Relaxed point defects in CaY2Te4 (P2/m)

Each is one defect in a periodic cell, named by the atoms that it adds and removes. Nearby atoms may have rearranged, and its site needn't be the most stable one. Unless it was free, the lattice is the bulk crystal's, which may come from another functional.

Ca in place of one Te atom (Ca9Te31Y16, charge +2), relaxed in r2SCAN+rVV10:
56
Lattice="-5.122 8.772 -7.2697 -5.122 -8.772 -7.2697 -14.9968 0 0.0126" pbc="T T T"
Te -23.898 -2.178 -12.687
Te -12.707 0.03 -12.651
Te -23.918 2.198 -12.682
Te -20.241 0.005 -12.649
Y -18.863 -2.168 -10.957
Y -11.461 2.221 -10.959
Y -11.438 -2.146 -10.936
Y -22.698 0.03 -10.95
Y -15.2 0.022 -10.939
Y -18.956 2.204 -10.899
Y -15.24 4.394 -10.867
Y -7.7 4.394 -10.893
Te -17.629 -4.371 -9.178
Te -17.633 0.015 -9.167
Te -10.176 4.335 -9.161
Te -10.149 -4.351 -9.128
Te -21.415 -2.163 -9.135
Te -13.954 -2.15 -9.134
Te -13.957 2.211 -9.149
Te -6.524 2.17 -9.097
Te -17.673 4.421 -9.147
Ca -8.934 -2.081 -7.36
Ca -12.637 -8.749 -7.271
Ca -20.043 -4.381 -7.284
Ca -12.724 -4.378 -7.271
Ca -20.042 0.038 -7.273
Ca -12.677 0.053 -7.311
Ca -12.635 4.399 -7.28
Ca -5.145 4.394 -7.284
Te -11.265 2.186 -5.466
Te -11.239 6.593 -5.484
Te -11.298 -6.533 -5.445
Te -15.137 -4.372 -5.369
Te -7.615 -4.329 -5.43
Te -18.786 -2.179 -5.411
Te -11.361 -2.155 -5.426
Te -15.111 0.016 -5.395
Te -7.606 0.017 -5.413
Te -18.785 2.218 -5.419
Te -15.092 4.415 -5.401
Te -7.569 4.412 -5.365
Y -17.527 4.383 -3.685
Y -10.062 4.409 -3.663
Y -13.906 -2.172 -3.599
Y -6.29 -2.174 -3.594
Y -10.11 0.042 -3.584
Y -2.566 0.024 -3.637
Y -13.813 2.21 -3.649
Y -6.32 2.219 -3.641
Te -8.865 -2.174 -1.853
Te -12.547 0.008 -1.877
Te -5.038 0.04 -1.887
Te -8.854 2.211 -1.855
Te -1.404 -2.175 -1.814
Te -1.35 2.228 -1.848
Ca -0.011 0.013 -0.012

Ca in place of one Te atom (Ca9Te31Y16, charge +4), loosely relaxed in r2SCAN+rVV10:
56
Lattice="-5.122 8.772 -7.2697 -5.122 -8.772 -7.2697 -14.9968 0 0.0126" pbc="T T T"
Te -20.1 0.014 -12.746
Te -8.947 2.202 -12.654
Te -8.959 -2.144 -12.64
Te -12.615 0.056 -12.538
Y -11.625 -2.425 -11.174
Y -22.438 0.055 -11.15
Y -11.519 2.418 -11.021
Y -18.809 -2.187 -10.944
Y -15.194 0.03 -10.924
Y -18.89 2.237 -10.899
Y -15.27 4.425 -10.837
Te -10.201 -4.267 -9.179
Te -13.905 -2.176 -9.171
Te -21.44 -2.106 -9.164
Te -17.612 0.019 -9.163
Te -10.171 4.346 -9.153
Te -6.497 -6.512 -9.072
Te -17.613 -4.362 -9.145
Te -6.509 2.136 -9.149
Te -13.922 2.233 -9.146
Te -17.661 4.431 -9.112
Te -6.534 6.59 -9.043
Ca -5.136 -8.742 -7.29
Ca -20.014 -4.352 -7.293
Ca -12.73 -4.399 -7.267
Ca -20.019 0.046 -7.271
Ca -20.128 4.364 -7.294
Ca -12.641 4.424 -7.264
Ca -8.85 -2.211 -7.221
Ca -12.922 0.053 -7.184
Te -7.627 -4.323 -5.45
Te -11.325 2.152 -5.478
Te -7.686 4.22 -5.528
Te -11.208 6.594 -5.473
Te -11.245 -6.52 -5.447
Te -15.114 -4.361 -5.358
Te -18.792 -2.164 -5.397
Te -11.385 -2.134 -5.447
Te -7.61 0.009 -5.424
Te -18.794 2.221 -5.4
Te -15.087 4.429 -5.378
Te -15.187 0.02 -5.324
Y -10.111 4.349 -3.669
Y -17.523 4.387 -3.681
Y -2.558 -4.357 -3.627
Y -13.922 -2.168 -3.557
Y -6.274 -2.142 -3.57
Y -10.13 0.038 -3.574
Y -2.588 0.032 -3.586
Y -13.842 2.219 -3.604
Y -6.327 2.178 -3.646
Te -8.851 -2.16 -1.855
Te -12.554 0.016 -1.858
Te -5.032 0.064 -1.869
Te -8.847 2.2 -1.861
Ca -7.432 0.028 -0.031

Ca in place of one Te atom (Ca9Te31Y16, charge +3, atomic moments summing to 0.3 μB), loosely relaxed in r2SCAN+rVV10:
56
Lattice="-5.122 8.772 -7.2697 -5.122 -8.772 -7.2697 -14.9968 0 0.0126" pbc="T T T"
Te -23.919 -2.17 -12.664
Te -20.193 0.007 -12.686
Te -8.937 2.2 -12.676
Te -12.672 0.034 -12.614
Y -18.836 -2.183 -10.953
Y -11.5 -2.244 -11.008
Y -22.588 0.038 -11.03
Y -11.499 2.309 -11.002
Y -15.19 0.026 -10.932
Y -18.927 2.221 -10.899
Y -15.263 4.41 -10.854
Te -17.62 -4.37 -9.165
Te -17.622 0.015 -9.172
Te -13.941 2.229 -9.151
Te -10.184 4.336 -9.167
Te -6.479 -6.534 -9.095
Te -10.169 -4.329 -9.144
Te -13.937 -2.168 -9.143
Te -21.415 -2.141 -9.146
Te -6.515 2.156 -9.116
Te -17.673 4.427 -9.135
Te -6.53 6.593 -9.065
Ca -20.023 -4.372 -7.292
Ca -12.727 -4.393 -7.267
Ca -8.89 -2.144 -7.293
Ca -20.026 0.043 -7.271
Ca -12.792 0.055 -7.252
Ca -12.638 4.415 -7.274
Ca -5.136 4.384 -7.291
Te -11.289 2.174 -5.477
Te -11.224 6.596 -5.481
Te -11.274 -6.53 -5.447
Te -15.13 -4.37 -5.368
Te -7.623 -4.326 -5.445
Te -18.788 -2.174 -5.407
Te -11.377 -2.145 -5.439
Te -15.142 0.018 -5.371
Te -7.607 0.019 -5.418
Te -18.789 2.219 -5.408
Te -15.089 4.419 -5.393
Te -7.602 4.358 -5.414
Y -17.521 4.383 -3.68
Y -10.083 4.384 -3.664
Y -2.571 -4.371 -3.625
Y -13.92 -2.172 -3.584
Y -6.281 -2.156 -3.586
Y -10.123 0.043 -3.582
Y -2.575 0.025 -3.615
Y -13.825 2.214 -3.632
Y -6.319 2.202 -3.64
Te -8.858 -2.166 -1.86
Te -12.557 0.007 -1.874
Te -5.041 0.049 -1.879
Te -8.85 2.206 -1.86
Ca -7.486 0.025 -0.014
Ca -0.011 0.016 -0.013

Y in place of one Te atom (Ca8Te31Y17, charge +1, atomic moments summing to 1 μB), loosely relaxed in r2SCAN+rVV10:
56
Lattice="-5.122 8.772 -7.2697 -5.122 -8.772 -7.2697 -14.9968 0 0.0126" pbc="T T T"
Te -8.954 -2.204 -12.677
Te -23.926 2.174 -12.686
Te -20.263 -0.014 -12.646
Te -12.687 -0.022 -12.632
Y -11.524 -2.295 -11.008
Y -18.877 2.162 -10.963
Y -18.955 -2.229 -10.917
Y -15.196 -0.044 -10.947
Y -7.718 -0.024 -10.946
Y -11.407 2.121 -10.869
Te -17.69 -4.436 -9.167
Te -10.222 -4.389 -9.222
Te -13.969 -2.263 -9.163
Te -17.64 -0.035 -9.192
Te -17.632 4.359 -9.193
Te -6.528 -2.199 -9.122
Te -13.969 2.149 -9.13
Te -21.418 2.154 -9.112
Te -10.15 4.369 -9.098
Ca -12.683 -0.084 -7.351
Y -8.924 2.12 -7.351
Ca -12.649 -4.439 -7.292
Ca -5.152 -4.42 -7.299
Ca -20.042 -0.077 -7.295
Ca -20.024 4.381 -7.311
Ca -12.745 4.385 -7.297
Te -11.249 -6.617 -5.492
Te -11.29 -2.214 -5.491
Te -7.652 -0.058 -5.513
Te -11.38 2.135 -5.497
Te -18.809 2.155 -5.456
Te -7.656 4.31 -5.526
Te -11.306 6.527 -5.474
Te -15.102 -4.43 -5.405
Te -18.799 -2.247 -5.438
Te -15.1 -0.028 -5.421
Te -15.143 4.344 -5.386
Te -7.554 -4.457 -5.345
Y -17.547 -4.406 -3.679
Y -10.067 -4.421 -3.672
Y -13.823 -2.226 -3.666
Y -6.322 -2.232 -3.654
Y -17.571 -0.043 -3.655
Y -6.325 2.118 -3.66
Y -10.12 -0.047 -3.627
Y -13.899 2.154 -3.616
Y -10.149 4.337 -3.633
Y -2.591 4.35 -3.65
Te -8.858 -2.207 -1.883
Te -1.35 -2.233 -1.855
Te -12.558 -0.03 -1.895
Te -5.056 -0.04 -1.922
Te -8.861 2.154 -1.895
Te -1.403 2.156 -1.833
Ca -7.532 -0.033 -0.02
Ca -0.016 -0.02 -0.021

Y in place of one Te atom (Ca8Te31Y17, charge +3), loosely relaxed in r2SCAN+rVV10:
56
Lattice="-5.122 8.772 -7.2697 -5.122 -8.772 -7.2697 -14.9968 0 0.0126" pbc="T T T"
Te -23.901 -2.182 -12.657
Te -8.934 2.196 -12.673
Te -20.242 -0.004 -12.624
Te -12.668 0.012 -12.606
Y -11.49 2.268 -10.99
Y -18.835 -2.172 -10.945
Y -11.41 -2.147 -10.874
Y -22.69 0.031 -10.934
Y -15.189 0.022 -10.936
Y -18.948 2.211 -10.893
Y -7.699 4.401 -10.89
Y -15.281 4.4 -10.846
Te -17.61 -4.375 -9.172
Te -17.618 0.02 -9.166
Te -13.952 2.239 -9.163
Te -10.203 4.356 -9.186
Te -6.465 -6.544 -9.102
Te -10.126 -4.373 -9.079
Te -13.952 -2.156 -9.124
Te -6.423 -2.162 -9.113
Te -6.517 2.182 -9.093
Te -17.683 4.436 -9.142
Ca -12.64 -8.754 -7.264
Ca -5.126 -8.767 -7.272
Ca -19.99 -4.391 -7.298
Ca -12.746 -4.392 -7.268
Y -8.909 -2.141 -7.332
Ca -20.01 0.058 -7.278
Ca -12.684 0.072 -7.322
Ca -12.638 4.418 -7.278
Ca -5.141 4.406 -7.275
Te -7.639 -4.304 -5.486
Te -11.346 -2.146 -5.464
Te -7.639 0.011 -5.476
Te -11.271 2.197 -5.47
Te -11.228 6.597 -5.484
Te -11.29 -6.531 -5.448
Te -15.134 -4.368 -5.366
Te -18.789 -2.171 -5.417
Te -15.096 0.017 -5.406
Te -18.789 2.226 -5.405
Te -15.082 4.424 -5.384
Te -7.537 4.425 -5.325
Y -17.509 4.378 -3.683
Y -10.06 4.41 -3.66
Y -13.925 -2.168 -3.597
Y -6.28 -2.144 -3.599
Y -17.55 0.027 -3.625
Y -10.133 0.058 -3.578
Y -13.809 2.211 -3.643
Y -6.313 2.22 -3.635
Te -8.858 -2.162 -1.88
Te -12.555 0 -1.88
Te -5.044 0.045 -1.894
Te -8.84 2.2 -1.866
Te -1.404 -2.171 -1.808

Y in place of one Te atom (Ca8Te31Y17, charge +5), loosely relaxed in r2SCAN+rVV10:
56
Lattice="-5.122 8.772 -7.2697 -5.122 -8.772 -7.2697 -14.9968 0 0.0126" pbc="T T T"
Te -20.112 0.008 -12.734
Te -8.94 2.204 -12.654
Te -8.955 -2.137 -12.62
Te -12.625 0.065 -12.559
Y -11.627 -2.391 -11.173
Y -22.443 0.072 -11.142
Y -11.498 2.382 -10.998
Y -18.792 -2.177 -10.948
Y -15.198 0.032 -10.932
Y -18.898 2.236 -10.902
Y -15.288 4.406 -10.808
Te -17.596 -4.355 -9.155
Te -13.901 -2.167 -9.171
Te -17.605 0.025 -9.164
Te -13.921 2.235 -9.153
Te -10.177 4.347 -9.155
Te -6.489 -6.504 -9.062
Te -10.174 -4.206 -9.124
Te -6.472 -2.097 -9.129
Te -6.508 2.142 -9.136
Te -17.669 4.441 -9.114
Te -6.539 6.597 -9.036
Ca -20.125 -8.744 -7.276
Ca -19.959 -4.363 -7.299
Ca -12.754 -4.401 -7.265
Ca -19.982 0.064 -7.271
Ca -20.125 4.378 -7.287
Ca -12.645 4.428 -7.26
Ca -12.926 0.069 -7.2
Y -8.793 -2.281 -7.147
Te -7.617 -4.353 -5.461
Te -11.346 -2.13 -5.479
Te -7.63 -0.019 -5.469
Te -11.317 2.151 -5.484
Te -7.666 4.226 -5.514
Te -11.205 6.597 -5.481
Te -11.25 -6.511 -5.449
Te -15.119 -4.35 -5.357
Te -18.795 -2.159 -5.391
Te -3.804 2.237 -5.395
Te -15.085 4.442 -5.371
Te -15.183 0.022 -5.328
Y -17.504 4.389 -3.678
Y -10.101 4.357 -3.679
Y -2.553 -4.352 -3.619
Y -13.945 -2.162 -3.551
Y -2.58 0.04 -3.58
Y -10.142 0.052 -3.557
Y -13.837 2.223 -3.608
Y -6.328 2.191 -3.645
Y -6.253 -2.142 -3.548
Te -8.847 -2.16 -1.872
Te -12.553 0.011 -1.862
Te -5.047 0.081 -1.874
Te -8.836 2.203 -1.869
Ca -7.446 0.03 -0.023

Y in place of one Te atom (Ca8Te31Y17, charge +2, atomic moments summing to 0.5 μB), loosely relaxed in r2SCAN+rVV10:
56
Lattice="-5.122 8.772 -7.2697 -5.122 -8.772 -7.2697 -14.9968 0 0.0126" pbc="T T T"
Te -8.939 2.193 -12.669
Te -23.91 -2.182 -12.647
Te -20.249 -0.002 -12.617
Te -12.674 0.015 -12.617
Y -11.488 2.265 -10.976
Y -18.836 -2.172 -10.946
Y -11.412 -2.138 -10.864
Y -15.176 0.027 -10.933
Y -7.706 0.028 -10.928
Y -18.95 2.212 -10.892
Y -15.27 4.4 -10.861
Te -17.613 -4.374 -9.172
Te -17.621 0.019 -9.166
Te -10.197 4.357 -9.181
Te -6.459 -6.551 -9.101
Te -10.127 -4.372 -9.081
Te -13.952 -2.159 -9.116
Te -6.42 -2.166 -9.112
Te -13.951 2.245 -9.148
Te -6.515 2.187 -9.09
Te -17.681 4.435 -9.146
Ca -12.642 -8.758 -7.268
Ca -5.126 -8.77 -7.267
Ca -19.997 -4.397 -7.294
Ca -12.739 -4.395 -7.269
Y -8.901 -2.145 -7.324
Ca -20.016 0.06 -7.277
Ca -12.674 0.074 -7.329
Ca -12.637 4.424 -7.28
Ca -5.141 4.412 -7.274
Te -7.641 -4.32 -5.489
Te -11.343 -2.142 -5.47
Te -7.64 0.02 -5.482
Te -11.274 2.201 -5.473
Te -11.233 6.6 -5.48
Te -11.301 -6.539 -5.446
Te -15.133 -4.369 -5.369
Te -18.795 -2.171 -5.423
Te -15.094 0.016 -5.407
Te -18.794 2.231 -5.412
Te -15.084 4.425 -5.384
Te -7.539 4.434 -5.332
Y -17.512 4.376 -3.675
Y -10.053 4.406 -3.661
Y -2.581 -4.368 -3.623
Y -13.919 -2.168 -3.598
Y -6.288 -2.146 -3.615
Y -17.558 0.03 -3.628
Y -10.127 0.054 -3.587
Y -13.807 2.211 -3.647
Y -6.313 2.218 -3.635
Te -8.849 -2.164 -1.884
Te -12.554 0.001 -1.88
Te -5.044 0.038 -1.895
Te -8.833 2.199 -1.863
Te -1.398 -2.169 -1.812

Y in place of one Te atom (Ca8Te31Y17, charge +4, atomic moments summing to 0.4 μB), loosely relaxed in r2SCAN+rVV10:
56
Lattice="-5.122 8.772 -7.2697 -5.122 -8.772 -7.2697 -14.9968 0 0.0126" pbc="T T T"
Te -20.198 0.003 -12.674
Te -8.935 2.201 -12.663
Te -8.92 -2.16 -12.645
Te -12.653 0.036 -12.596
Y -18.817 -2.177 -10.953
Y -11.498 -2.242 -10.988
Y -22.579 0.054 -11.016
Y -11.496 2.317 -11.001
Y -15.189 0.026 -10.934
Y -18.929 2.223 -10.895
Y -15.283 4.397 -10.83
Te -17.605 -4.365 -9.169
Te -17.614 0.017 -9.17
Te -13.934 2.234 -9.158
Te -10.195 4.346 -9.174
Te -6.472 -6.526 -9.085
Te -10.143 -4.314 -9.096
Te -13.933 -2.161 -9.135
Te -6.441 -2.138 -9.118
Te -6.512 2.168 -9.102
Te -17.676 4.44 -9.131
Te -6.532 6.602 -9.058
Ca -20.12 -8.756 -7.265
Ca -12.616 -8.748 -7.28
Ca -19.972 -4.381 -7.297
Ca -12.755 -4.402 -7.266
Ca -19.994 0.06 -7.273
Ca -12.793 0.069 -7.255
Ca -12.643 4.423 -7.271
Ca -5.13 4.401 -7.282
Y -8.859 -2.205 -7.248
Te -7.631 -4.326 -5.48
Te -11.348 -2.146 -5.47
Te -7.636 -0.002 -5.478
Te -11.283 2.179 -5.481
Te -11.22 6.601 -5.486
Te -11.275 -6.525 -5.448
Te -15.13 -4.361 -5.362
Te -18.791 -2.167 -5.404
Te -15.136 0.02 -5.372
Te -18.792 2.232 -5.395
Te -15.085 4.431 -5.383
Te -7.585 4.36 -5.401
Y -17.504 4.381 -3.682
Y -10.077 4.392 -3.671
Y -2.566 -4.362 -3.616
Y -13.935 -2.165 -3.577
Y -6.269 -2.145 -3.577
Y -2.566 0.033 -3.612
Y -10.139 0.054 -3.573
Y -13.819 2.216 -3.632
Y -6.318 2.207 -3.642
Te -8.856 -2.162 -1.879
Te -12.553 0.004 -1.874
Te -5.05 0.061 -1.887
Te -8.841 2.202 -1.873

Y in place of one Ca atom (Ca15Te64Y33, charge +1), relaxed in r2SCAN+rVV10:
112
Lattice="14.9968 -8.772 -0.0126 -14.9968 -8.772 0.0126 4.7528 -8.772 -14.5521" pbc="T T T"
Ca -2.74 -17.544 -14.543
Te -8.905 -15.389 -12.76
Te 6.091 -10.926 -12.772
Te 2.283 -21.928 -12.672
Te -1.391 -19.737 -12.711
Te 6.109 -19.738 -12.716
Te -5.221 -17.544 -12.66
Te 2.281 -17.544 -12.668
Te 9.777 -17.544 -12.672
Te -1.391 -15.351 -12.711
Te 6.109 -15.35 -12.716
Te 13.61 -15.354 -12.728
Te -5.222 -13.162 -12.665
Te 2.283 -13.159 -12.671
Te 9.775 -13.154 -12.677
Te -1.387 -10.962 -12.716
Te 2.319 -8.772 -12.733
Y 3.567 -24.109 -10.919
Y -0.186 -21.926 -10.913
Y 7.322 -21.924 -10.926
Y -3.927 -19.738 -10.908
Y 3.566 -19.731 -10.914
Y 11.065 -19.738 -10.926
Y -7.665 -17.544 -10.891
Y -0.183 -17.544 -10.908
Y 7.316 -17.544 -10.914
Y 14.804 -17.544 -10.935
Y -3.927 -15.35 -10.908
Y 3.566 -15.357 -10.914
Y 11.065 -15.351 -10.926
Y -0.186 -13.162 -10.913
Y 7.323 -13.164 -10.926
Y 3.567 -10.979 -10.918
Te 4.858 -21.94 -9.174
Te -2.649 -17.544 -9.152
Te 4.851 -17.544 -9.157
Te 12.357 -17.544 -9.175
Te -2.648 -13.155 -9.155
Te 12.349 -13.161 -9.168
Te 4.859 -13.148 -9.174
Te 4.845 -8.772 -9.183
Te 1.029 -19.74 -9.109
Te 8.525 -19.742 -9.122
Te 16.033 -15.361 -9.145
Te -6.479 -15.348 -9.113
Te 1.029 -15.348 -9.108
Te 8.525 -15.347 -9.123
Te 1.036 -10.956 -9.132
Te 8.518 -10.968 -9.125
Ca 2.374 -17.544 -7.276
Ca -5.121 -13.156 -7.269
Ca 2.377 -13.158 -7.275
Ca 9.876 -13.16 -7.282
Ca -5.121 -8.772 -7.269
Ca 2.379 -8.772 -7.276
Ca 9.875 -8.772 -7.282
Ca 2.377 -4.386 -7.276
Te -0.092 -17.544 -5.368
Te 3.719 -15.361 -5.419
Te -3.764 -15.348 -5.425
Te -7.595 -13.155 -5.383
Te -0.105 -13.168 -5.378
Te 7.402 -13.161 -5.396
Te -11.278 -10.955 -5.407
Te -3.77 -10.969 -5.429
Te 3.725 -10.968 -5.443
Te 11.233 -10.967 -5.438
Te -7.602 -8.772 -5.377
Te -0.097 -8.772 -5.395
Te 7.403 -8.772 -5.399
Te -3.77 -6.575 -5.429
Te 3.725 -6.576 -5.443
Te -0.105 -4.376 -5.379
Y 12.419 -8.772 -3.659
Y 1.187 -15.337 -3.634
Y -2.569 -13.152 -3.625
Y 4.94 -13.153 -3.639
Y -6.311 -10.965 -3.625
Y 1.188 -10.959 -3.638
Y 8.681 -10.965 -3.644
Y -10.049 -8.772 -3.617
Y -2.562 -8.772 -3.636
Y 4.937 -8.772 -3.643
Y -6.311 -6.578 -3.626
Y 1.188 -6.585 -3.638
Y 8.68 -6.578 -3.643
Y -2.568 -4.392 -3.625
Y 4.94 -4.39 -3.639
Y 1.187 -2.207 -3.634
Te -5.021 -13.162 -1.874
Te 2.471 -13.156 -1.881
Te 9.976 -13.154 -1.887
Te -5.023 -8.772 -1.879
Te 2.472 -8.772 -1.884
Te 9.974 -8.772 -1.891
Te 2.471 -4.388 -1.88
Te 2.436 -17.545 -1.819
Te -1.337 -15.39 -1.779
Te 6.14 -15.354 -1.836
Te -8.857 -10.962 -1.823
Te -1.354 -10.966 -1.835
Te 6.145 -10.965 -1.84
Te 13.66 -10.927 -1.792
Te -1.354 -6.578 -1.835
Te 6.144 -6.579 -1.84
Ca 0.001 -13.125 0
Ca 0.001 -8.772 0.001
Ca 7.493 -8.772 -0.008
Ca -7.498 -4.386 0.007
Ca 0.001 -4.419 0.001
Ca 7.499 -4.386 -0.006
Y 0.001 0 0

Ca in place of one Y atom (Ca17Te64Y31, charge -1), relaxed in r2SCAN+rVV10:
112
Lattice="14.9968 -8.772 -0.0126 -14.9968 -8.772 0.0126 4.7528 -8.772 -14.5521" pbc="T T T"
Ca 12.25 -17.544 -14.555
Ca 4.744 -21.926 -14.542
Ca -2.735 -17.544 -14.535
Ca 4.754 -17.544 -14.541
Ca -2.747 -13.162 -14.537
Ca 4.745 -13.161 -14.541
Ca 12.251 -13.154 -14.55
Ca 4.774 -8.772 -14.519
Te 6.067 -24.078 -12.74
Te 2.273 -21.925 -12.662
Te -1.382 -19.741 -12.711
Te 6.102 -19.732 -12.711
Te -5.157 -17.543 -12.682
Te 2.28 -17.544 -12.666
Te 9.781 -17.544 -12.676
Te 6.102 -15.355 -12.711
Te 13.601 -15.354 -12.728
Te -1.382 -15.346 -12.711
Te -5.216 -13.153 -12.665
Te 2.273 -13.163 -12.662
Te 9.782 -13.164 -12.677
Te -1.396 -10.963 -12.716
Te 6.069 -11.008 -12.74
Te 2.271 -8.773 -12.674
Y -3.948 -19.72 -10.916
Y 3.564 -19.743 -10.914
Y -0.19 -17.544 -10.912
Y 7.313 -17.544 -10.918
Y -3.947 -15.367 -10.915
Y 3.565 -15.345 -10.914
Y 11.063 -15.346 -10.921
Y -7.684 -13.192 -10.905
Y -0.185 -13.158 -10.911
Y 14.812 -13.158 -10.924
Y 7.313 -13.123 -10.918
Y -3.934 -10.971 -10.908
Y 3.578 -10.949 -10.906
Y -0.18 -8.773 -10.91
Ca 7.314 -8.771 -10.917
Y 3.577 -6.596 -10.907
Te 4.845 -21.924 -9.157
Te 4.846 -17.545 -9.159
Te 12.347 -17.544 -9.169
Te -2.643 -13.153 -9.16
Te 4.846 -13.164 -9.156
Te 12.353 -13.162 -9.173
Te 1.027 -19.734 -9.107
Te 8.526 -19.733 -9.124
Te -2.64 -17.544 -9.149
Te 1.027 -15.354 -9.107
Te 8.526 -15.355 -9.124
Te -6.438 -15.307 -9.082
Te 16.009 -15.347 -9.124
Te 1.013 -10.97 -9.111
Te 8.559 -11.009 -9.096
Te 4.787 -8.772 -9.14
Ca 2.378 -17.544 -7.279
Ca 9.873 -17.544 -7.294
Ca -5.114 -13.154 -7.28
Ca 2.377 -13.154 -7.285
Ca 9.882 -13.161 -7.293
Ca 17.373 -13.163 -7.298
Ca 2.365 -8.772 -7.287
Ca 9.853 -8.772 -7.315
Te -0.094 -17.543 -5.389
Te -3.771 -15.354 -5.432
Te 3.726 -15.35 -5.439
Te -7.595 -13.156 -5.382
Te -0.096 -13.159 -5.391
Te 7.401 -13.159 -5.394
Te -11.271 -10.965 -5.426
Te -3.769 -10.963 -5.432
Te 3.722 -10.967 -5.434
Te 11.225 -10.961 -5.445
Te -7.593 -8.772 -5.386
Te -0.1 -8.772 -5.387
Te 7.396 -8.772 -5.394
Te -3.77 -6.58 -5.432
Te 3.722 -6.576 -5.434
Te -0.096 -4.384 -5.39
Y 1.188 -15.351 -3.633
Y 8.687 -15.349 -3.646
Y -2.561 -13.164 -3.635
Y 4.937 -13.158 -3.641
Y 12.435 -13.151 -3.648
Y -6.309 -10.967 -3.634
Y 1.187 -10.966 -3.636
Y 8.686 -10.964 -3.65
Y -10.057 -8.772 -3.627
Y -2.561 -8.771 -3.635
Y 4.934 -8.772 -3.643
Y 12.436 -8.772 -3.648
Y 1.187 -6.577 -3.636
Y 8.686 -6.58 -3.65
Y 4.937 -4.386 -3.641
Y 1.188 -2.192 -3.633
Te 2.478 -17.544 -1.888
Te -5.026 -13.16 -1.88
Te 2.473 -13.156 -1.888
Te 9.97 -13.156 -1.892
Te 13.646 -10.961 -1.851
Te -5.022 -8.772 -1.883
Te 2.471 -8.772 -1.884
Te 9.968 -8.773 -1.893
Te 2.473 -4.387 -1.888
Te -1.351 -15.355 -1.838
Te 6.152 -15.349 -1.848
Te -8.844 -10.967 -1.836
Te -1.354 -10.963 -1.838
Te 6.148 -10.966 -1.843
Te -1.354 -6.58 -1.838
Te 6.149 -6.579 -1.844
